Relaxed structures: P63/mmc GaS(0001) on P21/c NdCuS2(001)

4 cells of GaS(0001) on 1 of NdCuS2(001), with [1-100] along [100]; the film is strained by +4.8% and +0.2% in the plane and −1.5% along its normal. The learned potential PET-MAD placed the film on the substrate, for up to three pairs of terminations. DFT then relaxed up to 6 Å on each side of the interface, with the rest of the substrate held and the rest of the film rigid, and the same atoms of each slab alone.

The interface (14 Cu, 24 Ga, 14 Nd and 52 S atoms), relaxed in r2SCAN+rVV10:
104
Lattice="6.4957 0 0 0 7.1719 0 0 0 60.48" pbc="T T F"
S 2.603 5.082 7.334
Nd 1.931 0.262 8.676
Cu 0.973 4.679 8.889
S 5.816 6.425 8.955
S 0.255 2.599 9.117
Nd 4.302 4.093 9.322
Cu 5.624 1.136 10.459
S 3.401 1.67 10.619
S 2.242 5.561 10.781
Cu 6.484 6.016 11.172
Nd 1.384 3.182 12.106
S 5.274 4.408 12.335
S 6.37 0.827 12.682
Nd 3.775 6.823 12.832
Cu 5.134 2.463 13.811
S 2.91 1.969 14.199
S 1.79 5.203 14.214
Cu 6.061 4.709 14.603
Nd 0.92 0.37 15.543
S 4.816 6.346 15.719
S 5.91 2.76 16.075
Nd 3.309 3.956 16.251
Cu 4.664 1.123 17.191
S 2.44 1.617 17.58
S 1.32 5.555 17.595
Cu 5.591 6.049 17.984
Nd 0.45 3.216 18.924
S 4.346 4.412 19.1
S 5.44 0.826 19.455
Nd 2.839 6.802 19.631
Cu 4.194 2.463 20.572
S 1.97 1.969 20.961
S 0.85 5.203 20.975
Cu 5.121 4.709 21.364
Nd 6.476 0.37 22.305
S 3.876 6.346 22.481
S 4.97 2.76 22.836
Nd 2.369 3.956 23.012
Cu 3.724 1.123 23.952
S 1.5 1.617 24.341
S 0.38 5.555 24.356
Cu 4.651 6.049 24.745
Nd 5.998 3.239 25.661
S 3.419 4.405 25.816
S 4.506 0.818 26.18
Nd 1.924 6.751 26.444
Cu 3.289 2.412 27.345
S 1.031 1.998 27.65
S 6.452 5.21 27.888
Cu 4.229 4.661 28.045
Nd 5.436 0.485 28.965
S 3.068 6.126 29.339
S 3.968 2.795 29.549
Cu 2.441 1.024 29.693
Nd 1.402 3.76 29.836
S 0.61 1.374 30.942
S 1.916 3.398 33.345
S 5.166 5.148 33.343
S 5.113 1.562 33.389
S 1.933 6.914 33.385
Ga 2.998 1.562 34.396
Ga 6.251 3.353 34.383
Ga 3.034 5.155 34.426
Ga 6.27 6.944 34.381
Ga 3.004 1.567 36.834
Ga 6.267 3.356 36.831
Ga 6.264 6.94 36.827
Ga 3.028 5.143 36.852
S 5.16 1.562 37.865
S 1.912 3.355 37.865
S 5.16 5.148 37.865
S 1.912 6.941 37.865
S 3.027 1.563 40.98
S 6.275 3.356 40.98
S 3.027 5.149 40.98
S 6.275 6.942 40.98
Ga 5.171 1.563 42.015
Ga 1.923 3.356 42.015
Ga 5.171 5.149 42.015
Ga 1.923 6.942 42.015
Ga 5.175 1.562 44.454
Ga 1.927 3.355 44.454
Ga 5.175 5.148 44.454
Ga 1.927 6.941 44.454
S 3.031 1.563 45.487
S 6.279 3.356 45.487
S 3.031 5.149 45.487
S 6.279 6.942 45.487
S 5.155 1.564 48.604
S 1.907 3.357 48.604
S 5.155 5.15 48.604
S 1.907 6.943 48.604
Ga 3.011 1.564 49.637
Ga 6.259 3.357 49.637
Ga 3.011 5.15 49.637
Ga 6.259 6.943 49.637
Ga 3.012 1.563 52.085
Ga 6.26 3.356 52.085
Ga 3.012 5.149 52.085
Ga 6.26 6.942 52.085
S 5.155 1.564 53.127
S 1.907 3.357 53.127
S 5.155 5.15 53.127
S 1.907 6.943 53.127

The slab of P21/c NdCuS2(001) alone (14 Cu, 14 Nd and 28 S atoms), relaxed in r2SCAN+rVV10:
56
Lattice="6.4957 0 0 0 7.1719 0 0 0 38.4" pbc="T T F"
S 2.603 5.082 7.258
Nd 1.931 0.262 8.6
Cu 0.973 4.679 8.813
S 5.816 6.425 8.879
S 0.255 2.599 9.042
Nd 4.302 4.093 9.246
Cu 5.624 1.136 10.384
S 3.401 1.67 10.543
S 2.242 5.561 10.706
Cu 6.484 6.016 11.096
Nd 1.384 3.182 12.031
S 5.274 4.408 12.259
S 6.37 0.827 12.607
Nd 3.775 6.823 12.756
Cu 5.134 2.463 13.735
S 2.91 1.969 14.124
S 1.79 5.203 14.139
Cu 6.061 4.709 14.528
Nd 0.92 0.37 15.468
S 4.816 6.346 15.644
S 5.91 2.76 15.999
Nd 3.309 3.956 16.175
Cu 4.664 1.123 17.116
S 2.44 1.617 17.505
S 1.32 5.555 17.519
Cu 5.591 6.049 17.908
Nd 0.45 3.216 18.849
S 4.346 4.412 19.024
S 5.44 0.826 19.38
Nd 2.839 6.802 19.556
Cu 4.194 2.463 20.496
S 1.97 1.969 20.885
S 0.85 5.203 20.9
Cu 5.121 4.709 21.289
Nd 6.476 0.37 22.229
S 3.876 6.346 22.405
S 4.97 2.76 22.76
Nd 2.369 3.956 22.936
Cu 3.724 1.123 23.877
S 1.5 1.617 24.266
S 0.38 5.555 24.28
Cu 4.651 6.049 24.669
Nd 5.989 3.238 25.588
S 3.411 4.406 25.737
S 4.507 0.817 26.123
Nd 1.921 6.754 26.365
Cu 3.288 2.415 27.265
S 1.02 1.984 27.584
S 6.423 5.249 27.799
Cu 4.208 4.683 27.961
Nd 5.466 0.523 28.987
S 3.056 6.16 29.255
S 3.96 2.808 29.456
Cu 2.384 1.04 29.664
Nd 1.396 3.785 29.683
S 0.614 1.507 30.989

The strained slab of P63/mmc GaS(0001) alone (24 Ga and 24 S atoms), relaxed in r2SCAN+rVV10:
48
Lattice="6.4957 0 0 0 7.1719 0 0 0 33.6" pbc="T T F"
S 5.201 1.53 6.928
S 1.953 3.323 6.928
S 5.201 5.116 6.928
S 1.953 6.909 6.928
Ga 3.057 1.53 7.959
Ga 6.304 3.323 7.959
Ga 3.057 5.116 7.959
Ga 6.305 6.909 7.959
Ga 3.06 1.531 10.4
Ga 6.308 3.324 10.4
Ga 3.06 5.117 10.4
Ga 6.308 6.91 10.4
S 5.204 1.532 11.431
S 1.956 3.325 11.431
S 5.204 5.118 11.431
S 1.956 6.911 11.431
S 3.071 1.533 14.546
S 6.318 3.326 14.546
S 3.071 5.119 14.546
S 6.318 6.912 14.546
Ga 5.214 1.532 15.581
Ga 1.966 3.325 15.581
Ga 5.214 5.118 15.581
Ga 1.966 6.911 15.581
Ga 5.219 1.532 18.02
Ga 1.971 3.325 18.02
Ga 5.219 5.118 18.02
Ga 1.971 6.911 18.02
S 3.075 1.532 19.053
S 6.322 3.325 19.053
S 3.075 5.118 19.053
S 6.322 6.911 19.053
S 5.198 1.534 22.169
S 1.95 3.327 22.169
S 5.198 5.12 22.169
S 1.95 6.913 22.169
Ga 3.054 1.533 23.203
Ga 6.302 3.326 23.203
Ga 3.054 5.119 23.203
Ga 6.302 6.912 23.203
Ga 3.055 1.532 25.651
Ga 6.303 3.325 25.651
Ga 3.055 5.118 25.651
Ga 6.303 6.911 25.651
S 5.198 1.533 26.693
S 1.95 3.326 26.693
S 5.198 5.119 26.693
S 1.95 6.912 26.693
